Relaxed structures: Mg2CuGaS4

In Mg2CuGaS4, one Cu atom in 5 was replaced by Ag, Cd or Pt. All runs used one cell of 40 atoms, in which the atoms and the lattice relaxed.

Mg2CuGaS4 (I-42m), relaxed in r2SCAN+D3(BJ):
{"group": "I-42m", "cell": {"a": 5.462, "c": 10.871}, "sites": [["Cu", "2a", 0, 0, 0], ["Ga", "2b", 0, 0, 0.5], ["Mg", "4d", 0, 0.5, 0.25], ["S", "8i", 0.2468, 0.2468, 0.6161]]}

Ag substituting for Cu in Mg2CuGaS4 (I-42m), 1 in 5, relaxed in r2SCAN:
{"group": "I-4", "cell": {"a": 12.375, "c": 10.914}, "sites": [["Ag", "2a", 0, 0, 0], ["Cu", "8g", 0.1028, 0.7014, 0.5017], ["Ga", "2b", 0, 0, 0.5], ["Ga", "8g", 0.0995, 0.695, 0.0001], ["Mg", "2c", 0, 0.5, 0.25], ["Mg", "2d", 0, 0.5, 0.75], ["Mg", "8g", 0.1002, 0.2013, 0.7475], ["Mg", "8g", 0.102, 0.2028, 0.2524], ["S", "8g", 0.0478, 0.3508, 0.3859], ["S", "8g", 0.0483, 0.3492, 0.883], ["S", "8g", 0.0498, 0.8532, 0.6164], ["S", "8g", 0.0541, 0.835, 0.1256], ["S", "8g", 0.2455, 0.7486, 0.8856]]}

Ag substituting for Cu in Mg2CuGaS4 (I-42m), 1 in 5, relaxed in PBEsol:
{"group": "I-4", "cell": {"a": 12.285, "c": 10.92}, "sites": [["Ag", "2a", 0, 0, 0], ["Cu", "8g", 0.1028, 0.7015, 0.5017], ["Ga", "2b", 0, 0, 0.5], ["Ga", "8g", 0.0995, 0.6947, 0], ["Mg", "2c", 0, 0.5, 0.25], ["Mg", "2d", 0, 0.5, 0.75], ["Mg", "8g", 0.0999, 0.2011, 0.7478], ["Mg", "8g", 0.1023, 0.2028, 0.2522], ["S", "8g", 0.0462, 0.3502, 0.3868], ["S", "8g", 0.0501, 0.3498, 0.8841], ["S", "8g", 0.0504, 0.8516, 0.6153], ["S", "8g", 0.0533, 0.8368, 0.1239], ["S", "8g", 0.2472, 0.7488, 0.8867]]}

Ag substituting for Cu in Mg2CuGaS4 (I-42m), 1 in 5, relaxed in r2SCAN+D3(BJ):
{"group": "I-4", "cell": {"a": 12.306, "c": 10.862}, "sites": [["Ag", "2a", 0, 0, 0], ["Cu", "8g", 0.1029, 0.7015, 0.5018], ["Ga", "2b", 0, 0, 0.5], ["Ga", "8g", 0.0995, 0.6948, 0.0001], ["Mg", "2c", 0, 0.5, 0.25], ["Mg", "2d", 0, 0.5, 0.75], ["Mg", "8g", 0.1001, 0.2012, 0.7476], ["Mg", "8g", 0.1022, 0.2029, 0.2524], ["S", "8g", 0.0474, 0.3507, 0.3859], ["S", "8g", 0.0487, 0.3492, 0.8829], ["S", "8g", 0.0499, 0.853, 0.6165], ["S", "8g", 0.0539, 0.8352, 0.1256], ["S", "8g", 0.2458, 0.7486, 0.8856]]}

Ag substituting for Cu in Mg2CuGaS4 (I-42m), 1 in 5, relaxed in HISS:
{"group": "I-4", "cell": {"a": 12.401, "c": 10.865}, "sites": [["Ag", "2a", 0, 0, 0], ["Cu", "8g", 0.1025, 0.7013, 0.5013], ["Ga", "2b", 0, 0, 0.5], ["Ga", "8g", 0.0996, 0.6956, 0.0002], ["Mg", "2c", 0, 0.5, 0.25], ["Mg", "2d", 0, 0.5, 0.75], ["Mg", "8g", 0.1002, 0.2012, 0.7477], ["Mg", "8g", 0.1017, 0.2024, 0.2522], ["S", "8g", 0.0459, 0.3484, 0.8823], ["S", "8g", 0.0489, 0.8554, 0.6172], ["S", "8g", 0.0505, 0.3515, 0.3849], ["S", "8g", 0.0545, 0.8343, 0.1255], ["S", "8g", 0.2434, 0.7479, 0.8844]]}

Ag substituting for Cu in Mg2CuGaS4 (I-42m), 1 in 5, relaxed in HSE06:
{"group": "I-4", "cell": {"a": 12.442, "c": 10.909}, "sites": [["Ag", "2a", 0, 0, 0], ["Cu", "8g", 0.1025, 0.7013, 0.5014], ["Ga", "2b", 0, 0, 0.5], ["Ga", "8g", 0.0996, 0.6956, 0.0002], ["Mg", "2c", 0, 0.5, 0.25], ["Mg", "2d", 0, 0.5, 0.75], ["Mg", "8g", 0.1002, 0.2013, 0.7477], ["Mg", "8g", 0.1017, 0.2024, 0.2523], ["S", "8g", 0.0467, 0.3487, 0.8821], ["S", "8g", 0.0492, 0.8545, 0.6173], ["S", "8g", 0.0497, 0.3513, 0.3848], ["S", "8g", 0.0542, 0.835, 0.1258], ["S", "8g", 0.2443, 0.7483, 0.8844]]}

Cd substituting for Cu in Mg2CuGaS4 (I-42m), 1 in 5, relaxed in r2SCAN:
{"group": "I-4", "cell": {"a": 12.431, "c": 10.962}, "sites": [["Cd", "2a", 0, 0, 0], ["Cu", "8g", 0.1031, 0.7015, 0.5018], ["Ga", "2b", 0, 0, 0.5], ["Ga", "8g", 0.0991, 0.6929, 0.9979], ["Mg", "2c", 0, 0.5, 0.25], ["Mg", "2d", 0, 0.5, 0.75], ["Mg", "8g", 0.1004, 0.2026, 0.7444], ["Mg", "8g", 0.1033, 0.2036, 0.2556], ["S", "8g", 0.0464, 0.3511, 0.3863], ["S", "8g", 0.0498, 0.8528, 0.6156], ["S", "8g", 0.0502, 0.3491, 0.8815], ["S", "8g", 0.0538, 0.8352, 0.1274], ["S", "8g", 0.2458, 0.7501, 0.8856]]}

Cd substituting for Cu in Mg2CuGaS4 (I-42m), 1 in 5, relaxed in PBEsol:
{"group": "I-4", "cell": {"a": 12.343, "c": 10.972}, "sites": [["Cd", "2a", 0, 0, 0], ["Cu", "8g", 0.1031, 0.7017, 0.502], ["Ga", "2b", 0, 0, 0.5], ["Ga", "8g", 0.0992, 0.6925, 0.9976], ["Mg", "2c", 0, 0.5, 0.25], ["Mg", "2d", 0, 0.5, 0.75], ["Mg", "8g", 0.1001, 0.2027, 0.7444], ["Mg", "8g", 0.1038, 0.2038, 0.2557], ["S", "8g", 0.0447, 0.3506, 0.3873], ["S", "8g", 0.0504, 0.8513, 0.6145], ["S", "8g", 0.0519, 0.3497, 0.8827], ["S", "8g", 0.0534, 0.836, 0.1265], ["S", "8g", 0.2475, 0.7504, 0.8868]]}

Cd substituting for Cu in Mg2CuGaS4 (I-42m), 1 in 5, relaxed in r2SCAN+D3(BJ):
{"group": "I-4", "cell": {"a": 12.365, "c": 10.903}, "sites": [["Cd", "2a", 0, 0, 0], ["Cu", "8g", 0.1033, 0.7018, 0.502], ["Ga", "2b", 0, 0, 0.5], ["Ga", "8g", 0.099, 0.6926, 0.9979], ["Mg", "2c", 0, 0.5, 0.25], ["Mg", "2d", 0, 0.5, 0.75], ["Mg", "8g", 0.1004, 0.2025, 0.7444], ["Mg", "8g", 0.1034, 0.2038, 0.2556], ["S", "8g", 0.0459, 0.351, 0.3864], ["S", "8g", 0.0499, 0.8527, 0.6158], ["S", "8g", 0.0506, 0.3492, 0.8814], ["S", "8g", 0.0537, 0.8351, 0.1276], ["S", "8g", 0.246, 0.7501, 0.8857]]}

Cd substituting for Cu in Mg2CuGaS4 (I-42m), 1 in 5, relaxed in HSE06:
{"group": "I-4", "cell": {"a": 12.494, "c": 10.943}, "sites": [["Cd", "2a", 0, 0, 0], ["Cu", "8g", 0.1028, 0.7014, 0.5015], ["Ga", "2b", 0, 0, 0.5], ["Ga", "8g", 0.0993, 0.6936, 0.998], ["Mg", "2c", 0, 0.5, 0.25], ["Mg", "2d", 0, 0.5, 0.75], ["Mg", "8g", 0.1002, 0.2025, 0.7448], ["Mg", "8g", 0.103, 0.203, 0.2554], ["S", "8g", 0.0483, 0.3486, 0.881], ["S", "8g", 0.0487, 0.3515, 0.3852], ["S", "8g", 0.0491, 0.8542, 0.6165], ["S", "8g", 0.0538, 0.8358, 0.1267], ["S", "8g", 0.2445, 0.7495, 0.8842]]}

Pt substituting for Cu in Mg2CuGaS4 (I-42m), 1 in 5, spin-polarized, relaxed in r2SCAN:
{"group": "I-4", "cell": {"a": 12.416, "c": 10.749}, "sites": [["Cu", "8g", 0.1024, 0.7041, 0.501], ["Ga", "2b", 0, 0, 0.5], ["Ga", "8g", 0.1029, 0.6902, 0.9971], ["Mg", "2c", 0, 0.5, 0.25], ["Mg", "2d", 0, 0.5, 0.75], ["Mg", "8g", 0.0977, 0.198, 0.7564], ["Mg", "8g", 0.1004, 0.2003, 0.2447], ["Pt", "2a", 0, 0, 0], ["S", "8g", 0.0468, 0.3476, 0.3822], ["S", "8g", 0.0487, 0.3515, 0.8847], ["S", "8g", 0.0498, 0.8544, 0.6193], ["S", "8g", 0.0532, 0.8378, 0.1093], ["S", "8g", 0.2442, 0.2513, 0.6184]]}

Pt substituting for Cu in Mg2CuGaS4 (I-42m), 1 in 5, spin-polarized, relaxed in PBEsol:
{"group": "I-4", "cell": {"a": 12.335, "c": 10.74}, "sites": [["Cu", "8g", 0.1028, 0.7046, 0.5011], ["Ga", "2b", 0, 0, 0.5], ["Ga", "8g", 0.1032, 0.6889, 0.9969], ["Mg", "2c", 0, 0.5, 0.25], ["Mg", "2d", 0, 0.5, 0.75], ["Mg", "8g", 0.097, 0.1975, 0.7576], ["Mg", "8g", 0.1008, 0.2002, 0.2437], ["Pt", "2a", 0, 0, 0], ["S", "8g", 0.0445, 0.3465, 0.3826], ["S", "8g", 0.0505, 0.853, 0.6184], ["S", "8g", 0.0507, 0.3523, 0.8861], ["S", "8g", 0.0526, 0.8387, 0.1069], ["S", "8g", 0.2436, 0.2497, 0.6177]]}

Pt substituting for Cu in Mg2CuGaS4 (I-42m), 1 in 5, spin-polarized, relaxed in r2SCAN+D3(BJ):
{"group": "I-4", "cell": {"a": 12.352, "c": 10.688}, "sites": [["Cu", "8g", 0.1027, 0.7044, 0.5012], ["Ga", "2b", 0, 0, 0.5], ["Ga", "8g", 0.103, 0.6896, 0.9969], ["Mg", "2c", 0, 0.5, 0.25], ["Mg", "2d", 0, 0.5, 0.75], ["Mg", "8g", 0.0975, 0.1978, 0.7569], ["Mg", "8g", 0.1005, 0.2004, 0.2444], ["Pt", "2a", 0, 0, 0], ["S", "8g", 0.0461, 0.3473, 0.382], ["S", "8g", 0.0492, 0.3517, 0.8847], ["S", "8g", 0.0499, 0.8543, 0.6195], ["S", "8g", 0.0531, 0.8375, 0.1092], ["S", "8g", 0.2439, 0.2511, 0.6186]]}

Pt substituting for Cu in Mg2CuGaS4 (I-42m), 1 in 5, spin-polarized, relaxed in HISS:
{"group": "I-4", "cell": {"a": 12.431, "c": 10.727}, "sites": [["Cu", "8g", 0.1019, 0.7034, 0.5006], ["Ga", "2b", 0, 0, 0.5], ["Ga", "8g", 0.1026, 0.692, 0.9972], ["Mg", "2c", 0, 0.5, 0.25], ["Mg", "2d", 0, 0.5, 0.75], ["Mg", "8g", 0.0981, 0.1983, 0.7556], ["Mg", "8g", 0.1001, 0.2002, 0.2456], ["Pt", "2a", 0, 0, 0], ["S", "8g", 0.0461, 0.3504, 0.8836], ["S", "8g", 0.0489, 0.8565, 0.6197], ["S", "8g", 0.0501, 0.349, 0.3818], ["S", "8g", 0.0536, 0.8373, 0.1109], ["S", "8g", 0.2443, 0.2537, 0.6192]]}

Pt substituting for Cu in Mg2CuGaS4 (I-42m), 1 in 5, spin-polarized, relaxed in HSE06:
{"group": "I-4", "cell": {"a": 12.475, "c": 10.753}, "sites": [["Cu", "8g", 0.1019, 0.7037, 0.5006], ["Ga", "2b", 0, 0, 0.5], ["Ga", "8g", 0.1029, 0.6914, 0.9971], ["Mg", "2c", 0, 0.5, 0.25], ["Mg", "2d", 0, 0.5, 0.75], ["Mg", "8g", 0.0978, 0.1981, 0.7564], ["Mg", "8g", 0.1001, 0.1999, 0.2448], ["Pt", "2a", 0, 0, 0], ["S", "8g", 0.047, 0.3509, 0.8838], ["S", "8g", 0.0491, 0.3484, 0.3812], ["S", "8g", 0.0492, 0.8557, 0.62], ["S", "8g", 0.0533, 0.8382, 0.1098], ["S", "8g", 0.2442, 0.2526, 0.6196]]}
